Relaxed structures from a DFT study of a regular O atom near the interface of amorphous Al2O3 on ZnO(11-20)

They can include metastable forms and reference structures, such as a clean host or a free molecule. Learned potentials proposed many of the starting structures, and made any amorphous part.

A reaction's end (Al50HO139Zn64, charge +1), relaxed in r2SCAN:
254
Lattice="11.2082 0 0 0 10.4233 0 0 0 24.4161" pbc="T T T"
Zn 7.392 2.785 0.215
O 9.686 1.654 0.534
Zn 9.375 10.171 0.549
O 7.403 9.99 0.638
O 7.457 4.68 0.682
Zn 3.771 5.163 0.663
O 3.729 7.199 0.7
Zn 1.814 2.605 0.846
O 1.825 4.597 0.781
O 9.448 7.285 0.787
O 1.879 9.801 0.773
O 3.701 2.005 0.918
Zn 9.249 5.207 0.915
Zn 1.783 7.898 0.884
Zn 7.598 7.905 0.887
Zn 3.631 0.013 0.994
O 6.672 2.115 2.165
Zn 10.264 2.487 2.227
Zn 6.623 0.167 2.343
O 4.667 4.647 2.321
Zn 6.568 5.201 2.282
O 6.591 7.213 2.35
O 10.274 9.746 2.26
O 0.958 1.949 2.41
Zn 4.821 2.683 2.432
O 10.326 4.488 2.351
Zn 4.732 7.823 2.365
O 4.792 9.802 2.376
Zn 0.928 10.395 2.35
Zn 0.954 5.192 2.487
O 0.998 7.145 2.508
Zn 10.372 7.798 2.451
O 9.413 1.944 3.903
Zn 7.561 2.626 3.856
O 7.522 4.597 3.917
O 7.542 9.791 3.887
Zn 9.412 10.393 3.936
O 3.847 1.968 3.97
Zn 1.968 2.563 3.996
O 1.959 4.539 4.012
Zn 3.804 5.217 3.998
Zn 9.399 5.153 3.999
O 9.394 7.136 3.999
O 3.829 7.193 3.975
Zn 7.539 7.813 3.989
O 1.947 9.795 3.955
Zn 3.817 10.414 4.006
Zn 1.971 7.827 4.072
O 6.67 1.955 5.498
Zn 10.379 2.551 5.522
O 10.37 9.747 5.531
O 1.04 1.934 5.598
Zn 4.807 2.588 5.583
O 10.38 4.529 5.572
O 4.773 4.564 5.574
Zn 1.033 5.168 5.644
Zn 6.642 5.188 5.567
O 6.645 7.165 5.603
Zn 4.786 7.796 5.602
Zn 10.374 7.767 5.598
O 4.794 9.768 5.565
Zn 1.025 10.384 5.599
Zn 6.661 10.4 5.556
O 1.036 7.145 5.651
Zn 7.627 2.545 7.125
O 7.611 4.522 7.138
O 7.618 9.737 7.135
O 3.881 1.936 7.181
O 9.49 1.907 7.156
Zn 2.012 2.559 7.194
O 2.002 4.533 7.225
Zn 9.48 5.136 7.229
Zn 3.864 5.168 7.221
O 3.871 7.144 7.208
O 9.473 7.116 7.212
Zn 7.614 7.765 7.218
O 2.002 9.743 7.174
Zn 3.866 10.383 7.191
Zn 9.484 10.353 7.207
Zn 2.005 7.768 7.255
O 1.118 1.919 8.825
O 6.73 1.898 8.756
Zn 10.447 2.508 8.767
Zn 4.877 2.556 8.766
O 4.828 4.532 8.814
O 10.441 4.485 8.817
Zn 6.697 5.147 8.764
Zn 10.449 7.735 8.803
Zn 4.847 7.767 8.805
O 4.847 9.737 8.756
O 10.438 9.711 8.807
Zn 6.721 10.34 8.791
Zn 1.085 10.363 8.813
Zn 1.093 5.129 8.877
O 1.108 7.109 8.88
O 6.712 7.122 8.855
Zn 7.707 2.501 10.343
O 7.668 4.478 10.313
O 7.689 9.667 10.345
O 9.558 1.808 10.384
O 3.991 1.942 10.392
Zn 2.127 2.562 10.384
O 3.961 7.113 10.426
O 9.557 7.057 10.41
O 2.059 9.706 10.364
Zn 3.907 10.38 10.363
O 2.047 4.541 10.487
Zn 3.926 5.136 10.462
Zn 9.543 5.066 10.485
Zn 2.097 7.741 10.452
Zn 7.694 7.703 10.459
Zn 9.563 10.236 10.519
Zn 10.605 2.361 11.927
O 4.942 9.736 11.9
O 1.284 1.791 12.022
O 6.819 1.828 12.027
Zn 6.824 5.08 12.004
Zn 4.912 7.748 12.039
Zn 4.926 2.519 12.051
O 10.559 4.33 12.052
O 4.925 4.53 12.101
Zn 10.492 7.61 12.053
Zn 1.216 10.222 12.102
Zn 6.831 10.218 12.068
Zn 1.18 5.117 12.234
O 6.761 7.067 12.23
O 1.251 7.172 12.23
O 10.552 9.598 12.151
O 8.048 4.123 13.111
O 8.128 9.263 13.149
O 9.26 6.497 13.173
O 2.683 9.44 13.19
O 3.735 1.614 13.325
O 9.368 1.531 13.388
Al 7.809 2.437 13.402
O 2.525 4.166 13.363
O 3.807 6.805 13.388
Al 2.17 2.407 13.505
Al 4.182 10.337 13.494
Al 9.702 4.818 13.615
Al 4.04 5.049 13.645
Al 7.906 7.566 13.553
Al 2.345 7.777 13.562
Al 9.66 9.947 13.857
O 0.289 5.525 14.318
O 0.7 2.838 14.373
O 5.594 10.007 14.414
O 11.183 0.266 14.56
Al 10.48 1.949 14.813
O 6.878 2.001 14.819
O 10.038 8.341 14.752
O 4.978 4.189 14.856
O 9.597 3.697 15.032
Al 0.021 7.062 15.109
O 1.444 8.119 15.085
Al 1.373 4.316 15.315
O 7.611 7.384 15.322
Al 6.852 0.262 15.361
O 8.623 10.357 15.492
O 2.862 5.566 15.636
Al 1.081 9.873 15.678
O 2.535 0.35 15.771
Al 6.231 3.245 15.924
O 2.526 3.053 16.025
Al 9.086 7.891 16.217
Al 3.866 4.15 16.296
O 6.911 4.915 16.257
O 5.061 7.731 16.348
Al 6.431 6.604 16.433
O 10.187 1.836 16.577
O 10.38 6.712 16.61
Al 10.008 3.596 16.746
O 0.38 4.415 16.843
Al 3.224 1.539 16.891
O 4.765 2.662 16.92
Al 3.526 6.755 16.96
O 6.408 0.067 17.052
Al 9.505 0.216 17.07
O 11.166 9.766 17.165
O 7.349 2.8 17.338
O 4.565 5.369 17.512
O 1.826 6.798 17.713
O 8.819 8.841 17.661
Al 5.099 9.145 17.651
O 4.044 0.102 17.917
Al 7.473 4.612 17.913
Al 0.257 5.922 17.939
O 7.281 6.649 18.041
O 9.243 4.466 18.116
Al 7.036 1.312 18.19
O 3.949 7.909 18.429
O 2.212 1.597 18.496
O 8.689 0.783 18.593
Al 11.183 9.059 18.8
Al 7.702 8.175 18.867
O 2.841 4.154 18.968
Al 1.382 3.052 19.127
Al 4.555 4.547 19.096
O 10.817 7.323 19.094
Al 2.42 7.644 19.146
Al 2.904 0.138 19.217
O 6.315 4.234 19.241
O 6.233 9.144 19.188
O 10.904 2.41 19.338
O 1.701 9.245 19.311
O 0.444 4.767 19.386
Al 10.02 3.968 19.686
O 6.299 1.544 19.888
Al 9.702 1.304 20.03
O 10.444 10.01 20.102
O 8.675 2.826 20.308
Al 6.991 3.178 20.508
O 2.232 6.649 20.513
O 8.456 7.995 20.458
Al 5.807 10.324 20.459
Al 9.934 6.947 20.588
Al 2.374 4.806 20.698
O 3.983 10.301 20.718
O 9.52 5.238 20.845
O 1.776 3.041 20.924
O 4.245 4.769 20.857
O 6.86 4.421 21.832
O 11.091 7.718 21.753
O 6.875 9.924 21.848
Al 10.834 9.91 21.847
O 10.158 1.194 21.94
O 1.321 0.146 22.05
Al 1.555 7.071 22.134
Al 1.583 1.95 22.226
Al 8.046 8.446 22.176
Al 5.242 5.022 22.27
Al 3.099 10.117 22.329
Al 8.634 4.93 22.415
O 1.818 5.275 22.383
O 8.668 6.769 22.622
O 2.747 8.333 22.563
O 3.227 1.498 22.798
O 5.136 6.683 22.758
O 8.719 3.3 23.125
O 9.597 9.174 23.075
H 6.237 7.404 23.176
Al 10.069 2.268 23.346
O 0.632 2.83 23.502
Al 10.213 7.199 23.529
Al 4.144 7.865 23.53
O 6.821 8.195 23.54
O 4.553 4.065 23.605
O 10.292 5.238 23.601
O 4.557 9.649 23.6
Al 6.327 10.18 23.587
O 6.041 1.552 23.678
Al 4.464 2.323 23.754
Al 0.822 4.937 23.758
O 0.806 6.964 23.92

A reaction's end (Al50HO139Zn64, charge +1), relaxed in r2SCAN:
254
Lattice="11.2082 0 0 0 10.4233 0 0 0 24.4161" pbc="T T T"
Zn 7.374 2.813 0.226
O 9.703 1.642 0.541
O 3.903 7.211 0.609
O 7.414 10.013 0.628
Zn 9.375 10.161 0.575
O 7.445 4.716 0.658
Zn 3.774 5.187 0.661
Zn 1.802 2.624 0.835
O 1.825 4.618 0.757
O 9.42 7.319 0.788
Zn 1.911 7.878 0.817
Zn 7.523 7.895 0.774
O 1.893 9.785 0.775
O 3.684 2.004 0.937
Zn 9.238 5.245 0.926
Zn 3.633 0.013 1.02
O 6.679 2.126 2.168
Zn 10.273 2.49 2.227
Zn 6.645 0.17 2.344
O 10.333 4.499 2.334
O 4.673 4.651 2.309
Zn 6.574 5.216 2.282
O 6.63 7.221 2.335
O 10.292 9.749 2.273
Zn 0.945 10.391 2.341
O 0.966 1.952 2.404
Zn 4.824 2.686 2.433
Zn 4.773 7.826 2.356
Zn 10.412 7.798 2.422
O 4.814 9.806 2.389
Zn 0.963 5.207 2.473
O 1.053 7.16 2.454
O 9.425 1.951 3.907
Zn 7.571 2.629 3.859
O 7.538 4.601 3.907
O 7.561 9.799 3.891
Zn 9.432 10.397 3.942
O 3.857 1.972 3.976
Zn 1.974 2.563 3.991
O 1.965 4.542 3.997
Zn 3.812 5.22 3.991
Zn 9.416 5.158 3.994
O 9.436 7.14 3.984
O 3.85 7.196 3.956
Zn 1.987 7.831 4.046
Zn 7.579 7.817 3.964
O 1.962 9.801 3.956
Zn 3.832 10.417 4.012
O 6.681 1.957 5.502
Zn 10.391 2.552 5.528
O 10.384 9.75 5.541
O 1.052 1.937 5.601
Zn 4.818 2.59 5.586
O 10.393 4.531 5.57
O 4.788 4.567 5.565
Zn 1.047 5.169 5.635
Zn 6.657 5.193 5.559
O 1.059 7.147 5.634
O 6.671 7.171 5.584
Zn 4.807 7.794 5.588
Zn 10.395 7.769 5.594
O 4.809 9.767 5.57
Zn 1.041 10.385 5.6
Zn 6.676 10.399 5.557
Zn 7.638 2.545 7.13
O 7.622 4.523 7.134
O 7.63 9.736 7.14
O 3.892 1.935 7.184
O 9.502 1.908 7.165
Zn 2.022 2.556 7.202
O 2.014 4.532 7.219
Zn 9.492 5.136 7.227
Zn 3.876 5.167 7.213
O 3.888 7.143 7.198
O 9.489 7.117 7.209
Zn 2.019 7.765 7.246
Zn 7.627 7.763 7.21
O 2.012 9.742 7.18
Zn 3.877 10.38 7.193
Zn 9.495 10.352 7.214
O 1.129 1.917 8.837
O 6.741 1.896 8.763
Zn 10.457 2.505 8.779
Zn 4.885 2.551 8.77
O 4.839 4.528 8.807
O 10.45 4.483 8.819
Zn 6.71 5.143 8.761
Zn 10.459 7.732 8.805
Zn 4.856 7.761 8.802
O 4.856 9.732 8.76
O 10.445 9.709 8.818
Zn 6.73 10.337 8.794
Zn 1.094 10.36 8.817
Zn 1.103 5.125 8.87
O 1.12 7.107 8.875
O 6.723 7.119 8.851
O 7.679 4.474 10.314
O 9.573 1.808 10.403
O 3.992 1.932 10.392
Zn 2.126 2.55 10.413
Zn 7.72 2.495 10.35
Zn 3.929 5.129 10.448
O 3.964 7.107 10.426
O 9.565 7.053 10.415
O 2.058 9.701 10.376
O 7.698 9.665 10.351
Zn 3.908 10.37 10.363
O 2.051 4.533 10.483
Zn 9.554 5.061 10.489
Zn 2.098 7.735 10.455
Zn 7.701 7.701 10.457
Zn 9.574 10.235 10.531
O 4.944 9.73 11.903
O 6.82 1.825 12.033
Zn 10.618 2.36 11.954
Zn 4.922 2.5 12.05
Zn 6.836 5.078 11.999
Zn 4.91 7.741 12.042
O 1.297 1.788 12.062
O 10.556 4.333 12.067
O 4.936 4.516 12.086
Zn 10.493 7.605 12.061
Zn 1.219 10.224 12.115
Zn 6.833 10.213 12.069
Zn 1.181 5.101 12.229
O 6.762 7.063 12.234
O 1.25 7.156 12.236
O 10.553 9.594 12.171
O 8.045 4.125 13.127
O 9.26 6.5 13.192
O 8.124 9.26 13.162
O 2.686 9.423 13.195
O 3.741 1.607 13.342
O 9.354 1.535 13.405
Al 7.796 2.439 13.413
O 2.525 4.165 13.358
O 3.806 6.788 13.395
Al 4.181 10.327 13.494
Al 2.178 2.408 13.573
Al 9.699 4.818 13.637
Al 4.05 5.029 13.609
Al 7.898 7.563 13.564
Al 2.342 7.762 13.569
Al 9.652 9.945 13.873
O 0.269 5.521 14.345
O 0.664 2.856 14.371
O 5.59 9.996 14.418
O 11.172 0.271 14.576
O 6.851 2.008 14.829
Al 10.459 1.953 14.829
O 10.026 8.345 14.787
O 4.959 4.199 14.862
O 9.579 3.707 15.068
Al 0.008 7.063 15.124
O 1.434 8.113 15.089
Al 1.34 4.319 15.334
O 7.598 7.378 15.334
Al 6.842 0.265 15.36
O 8.609 10.366 15.5
O 2.806 5.562 15.674
Al 1.068 9.866 15.683
O 2.53 0.333 15.768
O 2.532 3.021 15.939
Al 6.213 3.257 15.938
Al 9.069 7.871 16.241
Al 3.832 4.162 16.284
O 6.892 4.921 16.271
O 5.04 7.734 16.35
Al 6.407 6.607 16.442
O 10.173 1.828 16.591
O 10.37 6.694 16.627
Al 9.985 3.583 16.784
Al 3.211 1.529 16.884
O 0.379 4.38 16.899
O 6.392 0.069 17.05
O 4.735 2.699 16.965
Al 3.501 6.759 16.973
Al 9.491 0.207 17.077
O 11.155 9.761 17.171
O 7.34 2.805 17.345
O 4.543 5.374 17.512
Al 5.086 9.151 17.65
O 1.804 6.811 17.737
O 8.8 8.835 17.677
O 4.04 0.117 17.924
Al 7.452 4.63 17.929
Al 0.244 5.923 17.963
O 9.225 4.483 18.146
O 7.265 6.651 18.052
Al 7.026 1.308 18.184
O 3.933 7.928 18.425
O 2.172 1.572 18.461
O 8.673 0.78 18.598
Al 11.178 9.066 18.808
O 2.765 4.135 18.881
Al 7.684 8.173 18.893
Al 4.5 4.454 19.04
Al 1.339 3.019 19.085
O 10.794 7.335 19.1
Al 2.894 0.144 19.222
O 6.283 4.226 19.24
Al 2.416 7.659 19.159
O 6.217 9.147 19.194
O 10.857 2.432 19.3
O 1.689 9.255 19.324
O 0.427 4.797 19.456
Al 9.992 3.99 19.725
O 6.28 1.543 19.87
Al 9.69 1.306 20.031
O 10.427 10.01 20.106
O 8.666 2.826 20.328
Al 6.976 3.153 20.486
O 2.239 6.658 20.517
O 8.411 7.979 20.506
Al 5.783 10.335 20.459
Al 2.254 4.795 20.635
Al 9.923 6.971 20.59
O 3.964 10.316 20.725
O 4.146 4.63 20.798
O 1.719 2.997 20.881
O 9.465 5.273 20.879
O 6.81 4.34 21.837
O 11.08 7.719 21.772
O 6.857 9.965 21.848
O 10.165 1.195 21.942
Al 10.798 9.885 21.86
O 1.302 0.096 22.086
Al 1.542 1.93 22.212
Al 5.149 4.822 22.185
Al 1.618 7.088 22.165
Al 7.908 8.429 22.23
O 1.779 5.263 22.348
Al 3.093 10.104 22.367
Al 8.595 4.939 22.456
O 5.168 6.543 22.549
O 2.926 8.278 22.579
O 8.517 6.771 22.729
O 3.183 1.517 22.789
H 6.092 6.763 22.783
O 8.724 3.311 23.148
O 9.535 9.153 23.075
Al 10.062 2.264 23.356
O 0.613 2.844 23.492
Al 10.184 7.226 23.529
Al 4.494 7.956 23.497
O 6.508 8.262 23.537
O 4.486 4.04 23.602
O 10.271 5.289 23.59
O 4.522 9.803 23.623
Al 6.317 10.241 23.6
O 6.04 1.61 23.681
Al 0.804 4.955 23.74
Al 4.424 2.297 23.767
O 0.821 6.986 23.908

A reaction's end (Al50HO139Zn64, charge +1), relaxed in r2SCAN:
254
Lattice="11.2082 0 0 0 10.4233 0 0 0 24.4161" pbc="T T T"
Zn 7.496 2.859 0.264
O 3.876 7.186 0.53
O 7.447 10.03 0.472
O 9.645 1.747 0.592
O 7.459 4.804 0.629
Zn 3.776 5.193 0.639
Zn 9.562 10.237 0.564
O 3.779 2.137 0.832
Zn 1.833 2.643 0.786
O 1.831 4.644 0.751
Zn 1.952 7.954 0.782
O 1.992 9.862 0.77
Zn 3.727 0.126 0.939
O 9.472 7.338 0.852
Zn 9.263 5.313 0.95
Zn 7.714 8.113 1.024
O 6.738 2.15 2.111
Zn 1.02 0.007 2.339
Zn 6.698 0.198 2.278
Zn 10.334 2.551 2.255
O 4.719 4.696 2.282
Zn 6.616 5.287 2.285
Zn 4.801 7.853 2.269
O 4.867 9.848 2.321
O 10.356 9.805 2.318
O 1.024 1.993 2.385
Zn 4.878 2.736 2.393
O 10.367 4.554 2.35
O 1.117 7.209 2.437
O 6.667 7.28 2.424
Zn 1.003 5.254 2.473
Zn 10.486 7.851 2.461
Zn 7.611 2.655 3.84
O 7.605 9.847 3.844
O 3.911 1.998 3.923
O 9.466 1.996 3.921
O 7.571 4.625 3.895
O 3.9 7.237 3.907
Zn 3.892 0.013 3.964
Zn 9.48 0.022 3.965
Zn 2.025 2.596 3.981
O 2.008 4.576 3.99
Zn 9.447 5.199 4.008
Zn 3.853 5.261 3.964
O 9.477 7.182 4.004
Zn 2.039 7.863 4.041
Zn 7.621 7.86 4.036
O 2.017 9.834 3.958
Zn 6.711 0.003 5.531
O 6.713 1.981 5.476
Zn 10.432 2.583 5.548
O 4.814 4.587 5.54
O 4.846 9.789 5.54
O 1.096 1.966 5.59
Zn 4.843 2.608 5.561
O 10.427 4.561 5.577
Zn 1.083 5.192 5.63
Zn 6.685 5.208 5.552
O 1.1 7.172 5.622
O 6.695 7.185 5.615
Zn 4.833 7.813 5.562
Zn 10.439 7.798 5.617
O 10.425 9.779 5.557
Zn 1.084 10.413 5.597
Zn 7.662 2.554 7.122
O 7.645 4.532 7.125
O 7.654 9.755 7.12
O 3.922 1.945 7.157
O 9.529 1.925 7.172
Zn 2.05 2.566 7.215
O 2.039 4.543 7.214
Zn 3.9 5.178 7.191
Zn 9.514 5.152 7.233
O 9.513 7.133 7.214
O 3.913 7.156 7.173
Zn 2.045 7.78 7.248
Zn 7.652 7.78 7.233
O 2.041 9.757 7.182
Zn 3.909 10.388 7.17
Zn 9.522 10.37 7.226
O 4.871 9.733 8.748
O 1.153 1.922 8.846
O 6.759 1.899 8.751
Zn 4.897 2.547 8.764
Zn 10.478 2.507 8.8
O 4.852 4.526 8.787
O 10.464 4.486 8.82
Zn 6.723 5.142 8.751
Zn 10.477 7.738 8.819
Zn 4.865 7.76 8.795
O 10.464 9.715 8.828
Zn 6.745 10.341 8.781
Zn 1.114 10.366 8.82
Zn 1.119 5.122 8.865
O 1.136 7.107 8.865
O 6.732 7.119 8.852
O 7.685 4.463 10.301
O 7.712 9.659 10.337
O 9.594 1.806 10.423
O 3.996 1.916 10.378
Zn 7.736 2.484 10.351
Zn 3.926 5.118 10.419
O 9.568 7.047 10.412
O 3.962 7.098 10.411
O 2.06 9.693 10.384
Zn 3.912 10.355 10.354
Zn 2.126 2.527 10.464
O 2.054 4.517 10.477
Zn 9.558 5.053 10.489
Zn 2.095 7.727 10.463
Zn 7.704 7.693 10.462
Zn 9.588 10.233 10.543
O 4.944 9.713 11.901
O 6.81 1.804 12.018
Zn 10.644 2.343 11.992
Zn 4.906 2.467 12.047
Zn 6.83 5.058 11.981
Zn 4.89 7.723 12.042
Zn 6.834 10.198 12.046
O 1.32 1.768 12.118
O 10.543 4.32 12.066
O 4.928 4.488 12.054
Zn 10.48 7.586 12.071
Zn 1.216 10.216 12.132
Zn 1.171 5.072 12.216
O 6.741 7.041 12.217
O 1.236 7.132 12.231
O 10.544 9.574 12.189
O 8.027 4.099 13.115
O 9.233 6.479 13.181
O 8.095 9.233 13.161
O 2.683 9.391 13.196
O 9.325 1.507 13.408
O 3.749 1.585 13.362
Al 7.772 2.415 13.41
O 2.5 4.151 13.359
O 3.782 6.758 13.391
Al 4.175 10.299 13.49
Al 9.674 4.797 13.635
Al 4.039 4.999 13.56
Al 7.866 7.533 13.559
Al 2.317 7.735 13.573
Al 2.194 2.389 13.707
Al 9.615 9.922 13.884
O 0.595 2.855 14.349
O 0.226 5.514 14.344
O 5.553 9.952 14.45
O 11.123 0.244 14.603
Al 10.415 1.931 14.837
O 6.812 1.974 14.814
O 4.934 4.199 14.84
O 9.968 8.315 14.808
O 9.535 3.69 15.076
Al 11.171 7.045 15.138
O 1.391 8.093 15.087
Al 1.288 4.318 15.31
O 7.537 7.306 15.317
Al 6.807 0.239 15.373
O 8.571 10.353 15.505
O 2.739 5.53 15.702
Al 1.013 9.833 15.704
O 2.465 0.318 15.755
O 2.524 2.966 15.785
Al 6.174 3.2 15.938
Al 3.793 4.137 16.24
Al 8.998 7.8 16.243
O 6.881 4.835 16.25
O 4.988 7.695 16.322
Al 6.321 6.509 16.409
O 10.144 1.807 16.604
O 10.318 6.647 16.631
Al 9.966 3.563 16.784
Al 3.181 1.496 16.86
O 4.671 2.674 16.93
O 0.365 4.347 16.895
Al 3.449 6.731 16.964
O 6.357 0.041 17.067
Al 9.461 0.176 17.076
O 11.102 9.723 17.203
O 7.281 2.729 17.363
O 4.548 5.356 17.461
Al 5.037 9.118 17.612
O 1.742 6.809 17.732
O 8.715 8.777 17.663
O 3.984 0.081 17.894
Al 7.419 4.557 17.919
Al 0.194 5.905 17.975
O 7.191 6.556 18.004
Al 7.025 1.239 18.231
O 9.194 4.426 18.158
O 2.156 1.59 18.44
O 3.889 7.896 18.4
O 8.681 0.726 18.619
Al 7.596 8.067 18.836
O 2.76 4.149 18.86
Al 11.121 9.041 18.854
Al 4.487 4.474 19.017
Al 1.326 3.037 19.096
O 10.704 7.314 19.12
Al 2.372 7.663 19.139
Al 2.849 0.144 19.205
O 6.246 4.146 19.24
O 6.159 9.079 19.166
O 1.646 9.255 19.315
O 10.864 2.395 19.368
O 0.404 4.767 19.435
Al 9.973 3.956 19.748
O 6.317 1.435 19.961
Al 9.68 1.267 20.073
O 10.39 9.956 20.189
O 8.646 2.787 20.331
Al 6.967 3.132 20.53
O 2.188 6.676 20.501
O 8.166 7.723 20.466
Al 5.735 10.216 20.459
Al 2.269 4.825 20.641
Al 9.822 6.961 20.624
O 3.938 10.29 20.691
O 4.156 4.75 20.759
O 1.769 3.035 20.879
O 9.483 5.238 20.916
O 6.863 4.42 21.802
O 11.022 7.663 21.769
O 6.636 9.57 21.934
Al 10.869 9.932 21.947
O 1.374 0.16 22.029
O 10.119 1.18 21.977
Al 5.256 5.12 22.049
Al 7.128 7.745 22.017
O 5.434 6.905 22.065
Al 1.582 7.113 22.14
Al 1.623 1.964 22.207
Al 3.132 10.117 22.348
O 1.775 5.289 22.352
Al 8.647 4.959 22.505
O 2.916 8.296 22.566
O 3.285 1.558 22.749
O 8.476 6.812 22.762
O 8.755 3.323 23.146
Al 10.094 2.273 23.375
Al 4.516 7.899 23.41
O 10.135 9.242 23.434
O 6.091 1.725 23.534
O 0.652 2.758 23.503
O 4.578 4.259 23.477
Al 6.337 10.4 23.536
Al 4.496 2.491 23.647
O 10.268 5.348 23.611
Al 10.206 7.388 23.553
O 4.627 9.755 23.596
Al 0.814 5.119 23.777
O 0.853 7.017 23.916
O 6.377 7.736 24.024
H 6.495 6.773 24.129
